Relaxed structures from a DFT study of these cases:
- HfCl4 adsorbed on a full inhibitor layer of butanethiol (bound by BuSH → C4H9S* + ½ H2; 6.1 per nm²), less one molecule per cell, on bare Cu(111)
- the reaction [C4H9S]* + HfCl4 → Cl* + [C4H9S]HfCl3 at a full inhibitor layer of butanethiol (bound by BuSH → C4H9S* + ½ H2; 6.1 per nm²) on bare Cu(111)
- the reaction [C4H9S]* + HfCl4 → Cl* + [C4H9S]HfCl3 at a full inhibitor layer of butanethiol (bound by BuSH → C4H9S* + ½ H2; 6.1 per nm²), less one molecule per cell, on bare Cu(111)
- the reaction HfCl4 → HfCl3* + Cl* at a full inhibitor layer of butanethiol (bound by BuSH → C4H9S* + ½ H2; 6.1 per nm²) on bare Cu(111)
- HfCl4 adsorbed on a full inhibitor layer of butanethiol (bound by BuSH → C4H9S* + ½ H2; 6.1 per nm²) on bare Cu(111)

They can include metastable forms and reference structures, such as a clean host or a free molecule. Learned potentials proposed many of the starting structures, and made any amorphous part.

A slab (C36Cl4Cu108H81HfS9), relaxed in r2SCAN+rVV10 with the first 54 atoms held:
239
Lattice="13.0813 0 0 -6.5407 11.3288 0 0 0 32.5" pbc="T T F"
Cu 2.907 0 6
Cu 7.267 0 6
Cu 11.628 0 6
Cu 0.727 1.259 6
Cu 5.087 1.259 6
Cu 9.448 1.259 6
Cu -1.454 2.518 6
Cu 2.907 2.518 6
Cu 7.267 2.518 6
Cu 0.727 3.776 6
Cu 5.087 3.776 6
Cu 9.448 3.776 6
Cu -1.454 5.035 6
Cu 2.907 5.035 6
Cu 7.267 5.035 6
Cu -3.634 6.294 6
Cu 0.727 6.294 6
Cu 5.087 6.294 6
Cu -1.454 7.553 6
Cu 2.907 7.553 6
Cu 7.267 7.553 6
Cu -3.634 8.811 6
Cu 0.727 8.811 6
Cu 5.087 8.811 6
Cu -5.814 10.07 6
Cu -1.453 10.07 6
Cu 2.907 10.07 6
Cu 1.454 0 8.056
Cu 5.814 0 8.056
Cu 10.174 0 8.056
Cu -0.727 1.259 8.056
Cu 3.634 1.259 8.056
Cu 7.994 1.259 8.056
Cu 1.454 2.518 8.056
Cu 5.814 2.518 8.056
Cu 10.174 2.518 8.056
Cu -0.727 3.776 8.056
Cu 3.634 3.776 8.056
Cu 7.994 3.776 8.056
Cu -2.907 5.035 8.056
Cu 1.454 5.035 8.056
Cu 5.814 5.035 8.056
Cu -0.727 6.294 8.056
Cu 3.634 6.294 8.056
Cu 7.994 6.294 8.056
Cu -2.907 7.553 8.056
Cu 1.454 7.553 8.056
Cu 5.814 7.553 8.056
Cu -5.087 8.811 8.056
Cu -0.727 8.811 8.056
Cu 3.634 8.811 8.056
Cu -2.907 10.07 8.056
Cu 1.454 10.07 8.056
Cu 5.814 10.07 8.056
Cu 6.53 1.248 10.124
Cu 2.159 1.251 10.103
Cu 10.897 1.251 10.114
Cu -0.002 2.53 10.097
Cu 4.359 2.513 10.099
Cu 8.716 2.525 10.095
Cu 6.542 3.742 10.11
Cu 2.179 3.758 10.108
Cu 10.896 3.754 10.09
Cu -0.024 5.031 10.116
Cu 4.353 5.021 10.124
Cu 8.702 5.027 10.134
Cu -2.187 6.297 10.085
Cu 2.178 6.288 10.104
Cu 6.542 6.289 10.088
Cu 0.004 7.533 10.097
Cu 4.361 7.536 10.086
Cu 8.723 7.532 10.094
Cu -2.188 8.804 10.13
Cu 2.169 8.803 10.124
Cu 6.526 8.798 10.128
Cu -4.369 10.058 10.074
Cu 0.004 10.076 10.109
Cu 4.363 10.072 10.089
Cu -2.18 11.314 10.1
Cu 2.176 11.307 10.094
Cu 6.54 11.313 10.095
Cu 0.708 1.278 12.134
Cu 5.121 1.252 12.138
Cu 9.459 1.258 12.099
Cu 2.881 2.534 12.139
Cu 0.711 3.783 12.144
Cu -1.483 5.027 12.123
Cu 2.942 5.019 12.136
Cu -3.633 6.327 12.148
Cu 0.721 6.286 12.147
Cu 5.105 6.351 12.125
Cu -1.447 7.485 12.135
Cu 2.908 7.491 12.127
Cu 7.278 7.493 12.138
Cu -3.628 8.811 12.14
Cu 0.738 8.796 12.146
Cu 5.089 8.816 12.137
Cu -5.821 10.116 12.137
Cu 2.921 10.128 12.138
Cu -3.672 11.28 12.085
Cu 7.312 2.524 12.189
Cu -1.446 2.558 12.157
Cu 5.104 3.711 12.153
Cu 9.453 3.722 12.157
Cu 7.248 5.014 12.155
Cu -1.452 10.118 12.15
Cu 0.767 11.297 12.18
Cu 5.094 11.295 12.153
S 3.659 1.311 13.854
S 10.032 5.022 13.938
S 5.571 5.072 13.925
S -0.794 8.764 13.89
S 3.535 8.812 13.88
S 7.923 8.81 13.895
S 12.255 1.26 13.954
S 7.434 1.237 14.056
Cl 1.557 5.011 14.081
H 9.486 0.317 14.971
H 9.499 2.089 15.008
H -1.113 4.07 15.021
H 1.163 0.427 15.055
H 1.085 2.201 15.089
H -1.07 5.843 15.055
H 7.522 5.864 15.117
C 8.888 1.203 15.2
C 0.511 1.284 15.243
H 5.057 2.713 15.191
H 7.339 4.106 15.239
C -1.706 4.969 15.212
H 1 7.854 15.22
H 5.405 8.049 15.191
C 6.807 5.06 15.305
H -3.392 7.903 15.254
C -4.011 8.8 15.349
C 4.686 8.859 15.329
H 0.932 9.624 15.312
H -3.365 9.676 15.252
H 5.22 9.812 15.263
C 4.169 2.126 15.429
C 0.335 8.71 15.358
H 3.359 2.806 15.711
H 5.261 0.433 16.119
C 4.455 1.081 16.484
H 3.574 0.444 16.624
C -0.119 1.237 16.619
C 8.371 1.181 16.63
C -2.324 4.952 16.596
C 6.101 5.226 16.639
H -1.105 7.722 16.609
H 3.393 7.749 16.631
C -0.463 8.61 16.644
C 3.9 8.722 16.618
C -4.813 8.811 16.636
H 3.109 9.481 16.645
H 12.384 0.313 16.725
H -0.841 2.055 16.71
H 10.071 4.1 16.675
H 5.323 4.463 16.746
H -2.942 5.849 16.733
H 5.579 6.19 16.66
H 7.6 7.942 16.654
H -1.135 9.47 16.729
H -5.464 9.694 16.655
H 7.719 0.309 16.768
H 7.736 2.061 16.79
H 10.104 0.273 17.533
H 10.14 2.021 17.52
H -0.628 4.01 17.536
H 1.508 2.243 17.607
H -0.62 5.75 17.646
H 1.602 0.493 17.682
C 9.479 1.161 17.677
C 0.905 1.338 17.745
H 5.732 2.343 17.665
C -1.278 4.876 17.703
H 7.827 5.926 17.73
H 1.151 7.709 17.748
C 4.859 1.699 17.818
H 7.619 4.19 17.763
C 7.069 5.138 17.816
H 5.571 8.105 17.827
H -3.243 9.661 17.833
H 5.295 9.829 17.832
H -3.282 7.914 17.857
C 0.446 8.539 17.869
C -3.923 8.803 17.875
C 4.78 8.861 17.856
H 1.058 9.448 17.913
H 4.055 2.351 18.183
H -0.61 11.265 18.458
C 5.186 0.632 18.851
H 4.296 0.052 19.114
C 8.935 1.188 19.1
C 0.247 1.361 19.119
C -1.918 4.787 19.082
Cl 2.276 4.816 19.096
H -0.42 2.223 19.217
H 10.549 3.885 19.169
C 6.354 5.247 19.155
H 5.793 6.182 19.232
H -0.862 7.422 19.196
H 3.473 7.768 19.191
C -0.32 8.371 19.175
C 3.991 8.731 19.151
C -4.719 8.839 19.173
H 3.235 9.517 19.231
H -5.349 9.732 19.222
H 8.301 0.319 19.297
H 12.727 0.461 19.281
H 8.325 2.081 19.27
H 5.637 4.428 19.271
H -2.571 5.645 19.269
H 7.705 7.969 19.257
H -1.053 9.17 19.311
H 5.595 1.062 19.766
H 9.742 1.187 19.837
H 0.985 1.421 19.922
H -1.17 4.762 19.877
H 7.054 5.209 19.994
H 0.353 8.385 20.034
H -4.061 8.844 20.045
H 4.64 8.797 20.027
H 4.243 3.472 20.981
H 3.952 1.768 21.193
H 6.66 3.12 21.333
Hf 2.346 5.071 21.409
H 6.506 1.418 21.729
C 4.018 2.706 21.748
Cl 0.433 6.123 22.143
Cl 4.219 6.277 22.065
C 6.495 2.423 22.163
S 2.35 2.976 22.498
H 8.593 2.345 22.714
C 5.128 2.695 22.785
C 7.626 2.553 23.174
H 5.141 3.659 23.302
H 4.901 1.936 23.541
H 7.663 3.562 23.592
H 7.493 1.854 24.003

A slab (C36Cu108H81S9), relaxed in r2SCAN+rVV10 with the first 54 atoms held:
234
Lattice="13.0813 0 0 -6.5407 11.3288 0 0 0 27.5" pbc="T T F"
Cu 2.907 0 6
Cu 7.267 0 6
Cu 11.628 0 6
Cu 0.727 1.259 6
Cu 5.087 1.259 6
Cu 9.448 1.259 6
Cu -1.454 2.518 6
Cu 2.907 2.518 6
Cu 7.267 2.518 6
Cu 0.727 3.776 6
Cu 5.087 3.776 6
Cu 9.448 3.776 6
Cu -1.454 5.035 6
Cu 2.907 5.035 6
Cu 7.267 5.035 6
Cu -3.634 6.294 6
Cu 0.727 6.294 6
Cu 5.087 6.294 6
Cu -1.454 7.553 6
Cu 2.907 7.553 6
Cu 7.267 7.553 6
Cu -3.634 8.811 6
Cu 0.727 8.811 6
Cu 5.087 8.811 6
Cu -5.814 10.07 6
Cu -1.453 10.07 6
Cu 2.907 10.07 6
Cu 1.454 0 8.055
Cu 5.814 0 8.055
Cu 10.174 0 8.055
Cu -0.727 1.259 8.055
Cu 3.634 1.259 8.055
Cu 7.994 1.259 8.055
Cu 1.454 2.518 8.055
Cu 5.814 2.518 8.055
Cu 10.174 2.518 8.055
Cu -0.727 3.776 8.055
Cu 3.634 3.776 8.055
Cu 7.994 3.776 8.055
Cu -2.907 5.035 8.055
Cu 1.454 5.035 8.055
Cu 5.814 5.035 8.055
Cu -0.727 6.294 8.055
Cu 3.634 6.294 8.055
Cu 7.994 6.294 8.055
Cu -2.907 7.553 8.055
Cu 1.454 7.553 8.055
Cu 5.814 7.553 8.055
Cu -5.087 8.811 8.055
Cu -0.727 8.811 8.055
Cu 3.634 8.811 8.055
Cu -2.907 10.07 8.055
Cu 1.454 10.07 8.055
Cu 5.814 10.07 8.055
Cu 2.158 1.255 10.114
Cu 6.53 1.251 10.128
Cu 10.896 1.251 10.117
Cu -0.006 2.52 10.088
Cu 4.354 2.512 10.106
Cu 8.713 2.525 10.094
Cu 6.542 3.744 10.111
Cu 2.186 3.752 10.102
Cu 10.905 3.76 10.094
Cu -0.011 5.035 10.13
Cu 4.351 5.021 10.133
Cu 8.71 5.027 10.129
Cu -2.182 6.295 10.09
Cu 2.177 6.291 10.096
Cu 6.539 6.285 10.091
Cu 0.003 7.54 10.1
Cu 4.357 7.532 10.094
Cu 8.719 7.534 10.094
Cu -2.19 8.808 10.133
Cu 2.164 8.801 10.134
Cu 6.522 8.794 10.134
Cu -4.373 10.058 10.075
Cu -0.001 10.082 10.113
Cu 4.359 10.067 10.09
Cu -2.182 11.315 10.103
Cu 2.172 11.306 10.096
Cu 6.538 11.306 10.094
Cu 0.704 1.255 12.135
Cu 5.125 1.262 12.144
Cu 9.467 1.26 12.094
Cu 0.73 3.728 12.123
Cu 9.463 3.719 12.145
Cu -1.446 5.031 12.142
Cu 2.919 5.015 12.144
Cu 7.283 5.012 12.145
Cu -3.624 6.341 12.139
Cu 5.093 6.34 12.139
Cu -1.45 7.504 12.137
Cu 2.915 7.502 12.143
Cu 7.271 7.489 12.143
Cu -3.634 8.817 12.143
Cu 5.08 8.809 12.148
Cu -5.827 10.105 12.146
Cu 2.919 10.129 12.143
Cu -3.679 11.282 12.086
Cu 2.897 2.518 12.182
Cu 7.315 2.528 12.192
Cu -1.444 2.555 12.163
Cu 5.095 3.722 12.151
Cu 0.732 6.347 12.16
Cu 0.731 8.831 12.158
Cu -1.457 10.132 12.163
Cu 0.774 11.318 12.192
Cu 5.09 11.29 12.152
S 3.698 1.244 13.89
S 10.097 5.021 13.904
S 1.43 5.077 13.908
S 5.768 5.07 13.905
S -0.806 8.794 13.907
S 7.928 8.802 13.906
S 3.52 8.851 13.914
S 12.264 1.258 13.96
S 7.436 1.262 14.073
H 9.524 0.421 14.991
H 9.489 2.191 14.979
H 1.169 0.427 15.069
H 1.113 2.2 15.057
C 0.527 1.295 15.238
C 8.9 1.295 15.198
H 5.01 2.721 15.241
H -1.13 5.807 15.223
H 7.604 5.939 15.203
H 2.918 6.422 15.233
H 1.041 8.031 15.249
H 5.281 9.862 15.205
H -1.251 4.039 15.25
H 7.479 4.176 15.326
H 3.372 4.722 15.286
C -1.821 4.969 15.341
H -3.371 7.948 15.277
H 5.348 8.093 15.282
C 4.683 8.957 15.349
H -3.389 9.719 15.262
H 0.842 9.789 15.336
C 6.91 5.11 15.362
C 2.529 5.408 15.359
C -4.015 8.828 15.364
C 0.312 8.833 15.382
C 4.172 2.061 15.475
H 3.312 2.663 15.782
H 5.392 0.463 16.202
C 4.528 1.046 16.541
C -0.099 1.289 16.617
C 8.388 1.299 16.631
H 1.218 4.272 16.625
C -2.606 5.042 16.637
C 1.75 5.232 16.648
H 5.558 6.188 16.637
H -1.041 7.732 16.634
C -4.824 8.83 16.647
C 3.899 8.983 16.648
H 3.696 0.343 16.665
H 12.348 0.4 16.718
H -0.773 2.147 16.712
H 9.728 4.241 16.654
H 5.376 4.45 16.708
C 6.123 5.248 16.65
H -3.171 5.981 16.666
H 0.972 6.001 16.71
H 7.604 7.95 16.666
H 3.253 8.099 16.697
C -0.483 8.677 16.665
H -1.235 9.47 16.73
H -5.491 9.7 16.655
H 3.223 9.847 16.652
H 7.777 0.402 16.797
H 7.708 2.15 16.76
H 10.093 2.265 17.522
H 10.169 0.52 17.564
H 1.568 2.196 17.639
H 1.585 0.444 17.667
C 0.923 1.315 17.749
C 9.486 1.368 17.685
H 5.686 2.392 17.756
H -1.142 4.009 17.83
H 3.386 4.485 17.816
H -0.969 5.744 17.839
H 7.756 5.997 17.843
H 1.192 7.953 17.812
H 5.448 9.901 17.828
C 4.832 1.717 17.877
H 7.582 4.26 17.883
C -1.713 4.943 17.869
C 7.011 5.196 17.89
C 2.643 5.286 17.883
H 3.215 6.22 17.883
H -3.27 7.982 17.873
H 5.476 8.157 17.853
C 0.403 8.707 17.908
C -3.944 8.846 17.893
C 4.801 9.019 17.877
H -3.294 9.727 17.861
H 0.924 9.671 17.957
H 3.982 2.346 18.168
H 5.958 0.067 18.707
C 5.125 0.716 18.984
C 0.255 1.329 19.119
C 8.92 1.376 19.099
H 4.256 0.079 19.172
H -0.386 2.207 19.233
H 8.235 2.217 19.243
H 1.301 4.219 19.212
H 9.861 4.197 19.242
C -2.496 5.013 19.173
C 1.862 5.157 19.184
C 6.215 5.301 19.185
H -3.053 5.952 19.247
H 5.63 6.225 19.215
H -0.858 7.491 19.192
C -0.374 8.471 19.197
C -4.748 8.847 19.185
C 4.022 9.03 19.185
H -5.398 9.725 19.241
H 3.369 9.904 19.247
H 12.703 0.447 19.253
H 8.354 0.463 19.303
H 5.514 4.468 19.28
H 1.143 5.972 19.297
H 7.695 7.962 19.255
H 3.389 8.142 19.277
H -1.158 9.218 19.327
H 9.71 1.454 19.849
H 5.385 1.211 19.921
H 0.988 1.34 19.928
H -1.835 4.948 20.04
H 4.692 9.051 20.047
H 2.527 5.175 20.05
H 6.869 5.292 20.059
H 0.28 8.515 20.071
H -4.096 8.858 20.062

A slab (C32Cl4Cu108H72HfS8), relaxed in r2SCAN+rVV10 with the first 54 atoms held:
225
Lattice="13.0813 0 0 -6.5407 11.3288 0 0 0 30" pbc="T T F"
Cu 2.907 0 6
Cu 7.267 0 6
Cu 11.628 0 6
Cu 0.727 1.259 6
Cu 5.087 1.259 6
Cu 9.448 1.259 6
Cu -1.454 2.518 6
Cu 2.907 2.518 6
Cu 7.267 2.518 6
Cu 0.727 3.776 6
Cu 5.087 3.776 6
Cu 9.448 3.776 6
Cu -1.454 5.035 6
Cu 2.907 5.035 6
Cu 7.267 5.035 6
Cu -3.634 6.294 6
Cu 0.727 6.294 6
Cu 5.087 6.294 6
Cu -1.454 7.553 6
Cu 2.907 7.553 6
Cu 7.267 7.553 6
Cu -3.634 8.811 6
Cu 0.727 8.811 6
Cu 5.087 8.811 6
Cu -5.814 10.07 6
Cu -1.453 10.07 6
Cu 2.907 10.07 6
Cu 1.454 0 8.056
Cu 5.814 0 8.056
Cu 10.174 0 8.056
Cu -0.727 1.259 8.056
Cu 3.634 1.259 8.056
Cu 7.994 1.259 8.056
Cu 1.454 2.518 8.056
Cu 5.814 2.518 8.056
Cu 10.174 2.518 8.056
Cu -0.727 3.776 8.056
Cu 3.634 3.776 8.056
Cu 7.994 3.776 8.056
Cu -2.907 5.035 8.056
Cu 1.454 5.035 8.056
Cu 5.814 5.035 8.056
Cu -0.727 6.294 8.056
Cu 3.634 6.294 8.056
Cu 7.994 6.294 8.056
Cu -2.907 7.553 8.056
Cu 1.454 7.553 8.056
Cu 5.814 7.553 8.056
Cu -5.087 8.811 8.056
Cu -0.727 8.811 8.056
Cu 3.634 8.811 8.056
Cu -2.907 10.07 8.056
Cu 1.454 10.07 8.056
Cu 5.814 10.07 8.056
Cu 2.17 1.248 10.14
Cu 6.529 1.244 10.134
Cu 10.887 1.245 10.137
Cu -0.009 2.502 10.074
Cu 4.357 2.523 10.114
Cu 8.718 2.524 10.105
Cu 2.184 3.748 10.094
Cu 6.523 3.745 10.105
Cu 10.891 3.747 10.098
Cu -0.033 5.024 10.079
Cu 4.355 5.025 10.101
Cu 8.717 5.025 10.106
Cu -2.192 6.302 10.097
Cu 2.183 6.301 10.092
Cu 6.521 6.303 10.104
Cu -0.008 7.545 10.076
Cu 4.357 7.525 10.116
Cu 8.719 7.524 10.105
Cu -2.192 8.804 10.136
Cu 2.17 8.803 10.14
Cu 6.529 8.805 10.135
Cu -4.36 10.064 10.092
Cu 0.003 10.063 10.103
Cu 4.363 10.066 10.095
Cu -2.177 11.313 10.094
Cu 2.182 11.315 10.094
Cu 6.544 11.313 10.104
Cu 5.088 1.276 12.145
Cu 9.454 1.27 12.147
Cu -1.436 2.569 12.147
Cu 0.722 3.802 12.088
Cu -1.445 5.026 12.107
Cu 2.861 5.027 12.098
Cu 7.274 5.026 12.067
Cu 0.723 6.25 12.088
Cu -1.436 7.482 12.148
Cu -3.628 8.786 12.145
Cu 5.087 8.777 12.145
Cu -5.807 10.119 12.144
Cu -1.445 10.114 12.149
Cu 2.912 10.118 12.134
Cu -3.628 11.264 12.131
Cu 0.734 11.261 12.14
Cu 5.095 11.265 12.15
Cu 0.726 1.288 12.158
Cu 2.874 2.599 12.186
Cu 7.267 2.581 12.159
Cu 5.089 3.777 12.2
Cu 9.469 3.758 12.186
Cu -3.612 6.296 12.19
Cu 5.089 6.276 12.202
Cu 2.873 7.453 12.185
Cu 7.267 7.469 12.156
Cu 0.725 8.765 12.16
S 3.552 1.24 13.885
S 7.915 1.254 13.893
S 12.273 1.254 13.917
S -0.816 8.794 13.92
S 3.548 8.809 13.883
S 7.915 8.792 13.892
S 9.938 5.024 14.048
S 4.985 5.027 14.098
H -0.991 4.136 14.731
H -0.991 5.913 14.728
H 7.135 4.135 14.785
H 7.14 5.905 14.783
C -1.563 5.025 15.015
C 6.56 5.022 15.065
H 5.205 7.751 15.249
H -3.327 9.542 15.25
H 5.399 9.516 15.245
H 1.03 0.451 15.254
H 5.393 0.531 15.256
H 9.763 0.525 15.252
C 4.674 1.348 15.349
H 0.902 2.214 15.321
H 5.208 2.296 15.25
H 9.569 2.288 15.286
H -3.501 7.776 15.286
H 0.888 7.816 15.321
C 4.675 8.703 15.345
H 1.032 9.578 15.254
C 0.332 1.283 15.379
C 9.038 1.335 15.361
C -4.043 8.724 15.36
C 0.326 8.752 15.38
C -1.869 5.03 16.5
C 6.25 5.025 16.549
H 12.025 0.242 16.634
H 7.691 0.27 16.648
C 8.236 1.222 16.643
C 3.876 1.27 16.636
C -4.846 8.829 16.642
C 3.879 8.793 16.632
H 3.319 9.737 16.647
H -5.399 9.776 16.648
H -1.054 9.804 16.635
H 3.306 0.332 16.654
C -0.474 1.172 16.659
H 7.473 2.009 16.67
H 11.875 1.986 16.705
H 3.138 2.08 16.66
H -2.482 5.905 16.745
H 3.133 7.991 16.657
H 7.48 8.036 16.668
H -1.213 8.062 16.711
C -0.476 8.872 16.662
H 5.631 4.154 16.795
H 10.604 4.153 16.753
H 5.637 5.901 16.792
H 0.01 4.163 17.095
H 0.007 5.912 17.077
H 8.119 4.149 17.158
H 8.123 5.894 17.158
C -0.599 5.039 17.344
C 7.508 5.023 17.41
H 1.17 0.421 17.828
H 9.889 0.538 17.838
H 5.538 0.579 17.82
H -3.196 9.525 17.836
H 5.549 9.469 17.816
H 1.172 9.619 17.827
C 0.395 1.191 17.914
C 9.117 1.315 17.885
C 4.763 1.351 17.875
H 5.296 2.308 17.875
H 9.655 2.271 17.875
H 5.286 7.742 17.874
H -3.42 7.791 17.873
C -3.963 8.743 17.883
C 4.765 8.706 17.871
C 0.395 8.852 17.915
H 0.93 2.146 17.977
H 0.928 7.895 17.977
Cl 2.979 5.024 18.433
C -0.912 5.054 18.831
C 7.179 5.023 18.896
H 12.122 0.017 19.137
H -1.472 4.163 19.128
H -1.512 5.928 19.099
H -0.949 10.032 19.143
H 3.483 0.228 19.227
H 7.807 0.225 19.23
C -0.415 0.964 19.183
C 3.974 1.204 19.168
C 8.33 1.184 19.181
H 3.187 1.959 19.227
H 6.586 4.145 19.166
H 6.586 5.902 19.165
H 3.177 8.121 19.221
C -4.752 8.869 19.18
C 3.976 8.864 19.163
C -0.412 9.081 19.186
H -5.28 9.824 19.229
H 3.501 9.847 19.222
H 11.929 1.758 19.327
H 7.578 1.972 19.262
H 7.583 8.075 19.261
H -1.155 8.292 19.327
H -0.004 5.086 19.44
H 8.078 5.023 19.516
H 4.615 1.308 20.047
H 4.613 8.749 20.043
H 0.224 0.939 20.067
H 8.982 1.253 20.054
H -4.098 8.804 20.052
H 0.228 9.097 20.069
Hf 2.744 5.02 20.73
Cl 1.569 3.173 21.443
Cl 1.622 6.892 21.461
Cl 4.831 4.994 21.694

A slab (C32Cl4Cu108H72HfS8), relaxed in r2SCAN+rVV10 with the first 54 atoms held:
225
Lattice="13.0813 0 0 -6.5407 11.3288 0 0 0 30" pbc="T T F"
Cu 2.907 0 6
Cu 7.267 0 6
Cu 11.628 0 6
Cu 0.727 1.259 6
Cu 5.087 1.259 6
Cu 9.448 1.259 6
Cu -1.454 2.518 6
Cu 2.907 2.518 6
Cu 7.267 2.518 6
Cu 0.727 3.776 6
Cu 5.087 3.776 6
Cu 9.448 3.776 6
Cu -1.454 5.035 6
Cu 2.907 5.035 6
Cu 7.267 5.035 6
Cu -3.634 6.294 6
Cu 0.727 6.294 6
Cu 5.087 6.294 6
Cu -1.454 7.553 6
Cu 2.907 7.553 6
Cu 7.267 7.553 6
Cu -3.634 8.811 6
Cu 0.727 8.811 6
Cu 5.087 8.811 6
Cu -5.814 10.07 6
Cu -1.453 10.07 6
Cu 2.907 10.07 6
Cu 1.454 0 8.056
Cu 5.814 0 8.056
Cu 10.174 0 8.056
Cu -0.727 1.259 8.056
Cu 3.634 1.259 8.056
Cu 7.994 1.259 8.056
Cu 1.454 2.518 8.056
Cu 5.814 2.518 8.056
Cu 10.174 2.518 8.056
Cu -0.727 3.776 8.056
Cu 3.634 3.776 8.056
Cu 7.994 3.776 8.056
Cu -2.907 5.035 8.056
Cu 1.454 5.035 8.056
Cu 5.814 5.035 8.056
Cu -0.727 6.294 8.056
Cu 3.634 6.294 8.056
Cu 7.994 6.294 8.056
Cu -2.907 7.553 8.056
Cu 1.454 7.553 8.056
Cu 5.814 7.553 8.056
Cu -5.087 8.811 8.056
Cu -0.727 8.811 8.056
Cu 3.634 8.811 8.056
Cu -2.907 10.07 8.056
Cu 1.454 10.07 8.056
Cu 5.814 10.07 8.056
Cu 2.172 1.248 10.136
Cu 6.531 1.245 10.13
Cu 10.888 1.245 10.136
Cu -0.008 2.503 10.072
Cu 4.359 2.524 10.112
Cu 8.72 2.523 10.101
Cu 2.185 3.748 10.09
Cu 6.525 3.746 10.102
Cu 10.893 3.747 10.096
Cu -0.033 5.024 10.079
Cu 4.357 5.025 10.099
Cu 8.721 5.024 10.104
Cu -2.189 6.301 10.093
Cu 2.185 6.301 10.089
Cu 6.524 6.303 10.101
Cu -0.007 7.545 10.074
Cu 4.359 7.525 10.115
Cu 8.72 7.526 10.102
Cu -2.192 8.805 10.136
Cu 2.172 8.802 10.137
Cu 6.53 8.805 10.132
Cu -4.359 10.063 10.09
Cu 0.004 10.064 10.1
Cu 4.365 10.066 10.092
Cu -2.175 11.314 10.09
Cu 2.183 11.315 10.091
Cu 6.545 11.313 10.1
Cu 5.092 1.276 12.137
Cu 9.454 1.267 12.145
Cu -1.432 2.566 12.146
Cu 0.725 3.802 12.083
Cu -1.446 5.026 12.11
Cu 2.863 5.027 12.093
Cu 7.278 5.025 12.064
Cu 0.726 6.249 12.083
Cu -1.434 7.484 12.143
Cu -3.629 8.788 12.146
Cu 5.089 8.777 12.143
Cu -5.804 10.118 12.138
Cu -1.442 10.114 12.146
Cu 2.915 10.116 12.128
Cu -3.625 11.266 12.124
Cu 0.737 11.262 12.136
Cu 5.098 11.265 12.147
Cu 0.728 1.287 12.152
Cu 2.877 2.598 12.183
Cu 7.271 2.58 12.153
Cu 5.091 3.777 12.198
Cu 9.471 3.755 12.18
Cu -3.611 6.299 12.179
Cu 5.091 6.275 12.199
Cu 2.876 7.454 12.184
Cu 7.269 7.47 12.151
Cu 0.728 8.765 12.154
S 3.564 1.241 13.877
S 7.914 1.257 13.893
S 12.28 1.252 13.915
S -0.808 8.793 13.914
S 3.553 8.81 13.883
S 7.909 8.787 13.892
S 9.994 5.03 14.031
S 4.998 5.026 14.097
H -0.953 4.129 14.749
H -0.934 5.906 14.735
H 7.167 5.904 14.744
H 7.157 4.132 14.754
C -1.516 5.026 15.021
C 6.588 5.023 15.039
H 1.051 0.456 15.239
H 9.779 0.54 15.238
H 5.425 0.561 15.239
H 5.2 2.323 15.246
H 1.04 9.575 15.249
C 4.688 1.361 15.34
H 0.916 2.219 15.306
H 9.571 2.302 15.278
H -3.528 7.742 15.291
H 5.197 7.749 15.263
H 0.887 7.814 15.325
H -3.319 9.505 15.25
H 5.4 9.514 15.253
C 0.35 1.285 15.369
C 9.048 1.344 15.354
C -4.051 8.701 15.362
C 4.673 8.704 15.353
C 0.33 8.754 15.377
C -1.841 5.038 16.503
C 6.312 5.032 16.53
H 3.348 0.304 16.639
H 7.72 0.263 16.648
C 8.256 1.22 16.641
C 3.895 1.256 16.627
C -4.851 8.826 16.645
C 3.872 8.802 16.637
H 3.316 9.749 16.647
H -5.388 9.783 16.646
H -1.042 9.825 16.624
H 12.075 0.232 16.653
C -0.441 1.173 16.658
H 3.139 2.049 16.657
H 7.487 1.999 16.677
H 11.894 1.975 16.702
H 10.592 4.186 16.741
H -2.418 5.938 16.746
H 3.123 8.002 16.663
H 7.462 8.046 16.678
H -1.222 8.083 16.704
C -0.476 8.885 16.655
H 5.692 4.167 16.793
H 5.714 5.915 16.786
H -0.018 4.074 17.11
H 8.185 4.135 17.085
H 0.069 5.822 17.122
H 8.212 5.88 17.071
C -0.585 4.977 17.365
C 7.595 5.019 17.351
H 1.219 0.456 17.827
H 9.926 0.548 17.821
H 5.579 0.599 17.8
H -3.179 9.494 17.823
H 5.543 9.473 17.824
H 1.184 9.607 17.821
C 0.445 1.227 17.9
C 4.782 1.348 17.865
C 9.146 1.316 17.877
H 0.981 2.184 17.924
H 5.286 2.321 17.876
H 9.673 2.278 17.868
H 5.266 7.747 17.892
H -3.451 7.767 17.889
C -3.967 8.735 17.885
C 4.753 8.716 17.88
C 0.39 8.858 17.912
H 0.9 7.889 17.985
Cl 2.992 5.062 18.415
C -0.922 4.982 18.848
C 7.319 5.037 18.847
H -1.622 4.178 19.093
H 6.719 4.172 19.145
H -1.386 5.926 19.146
H 6.754 5.929 19.129
H -0.932 10.079 19.121
H 12.214 0.085 19.198
H 3.534 0.174 19.2
H 7.854 0.207 19.224
C -0.344 1.046 19.189
C 3.997 1.164 19.155
C 8.368 1.17 19.178
H 3.192 1.899 19.226
H 3.148 8.161 19.225
C -4.746 8.905 19.182
C 3.962 8.889 19.169
C -0.418 9.117 19.176
H -5.243 9.878 19.219
H 3.502 9.88 19.224
H 11.984 1.83 19.301
H 7.61 1.952 19.269
H 7.563 8.138 19.279
H -1.18 8.347 19.322
H 8.24 5.024 19.435
H -0.035 4.838 19.471
H 9.027 1.239 20.047
H 4.635 1.273 20.036
H 0.307 1.08 20.064
H -4.091 8.832 20.053
H 4.594 8.767 20.052
H 0.218 9.129 20.062
Hf 2.83 5.179 20.715
Cl 1.463 6.902 21.389
Cl 1.945 3.226 21.551
Cl 4.924 5.497 21.611
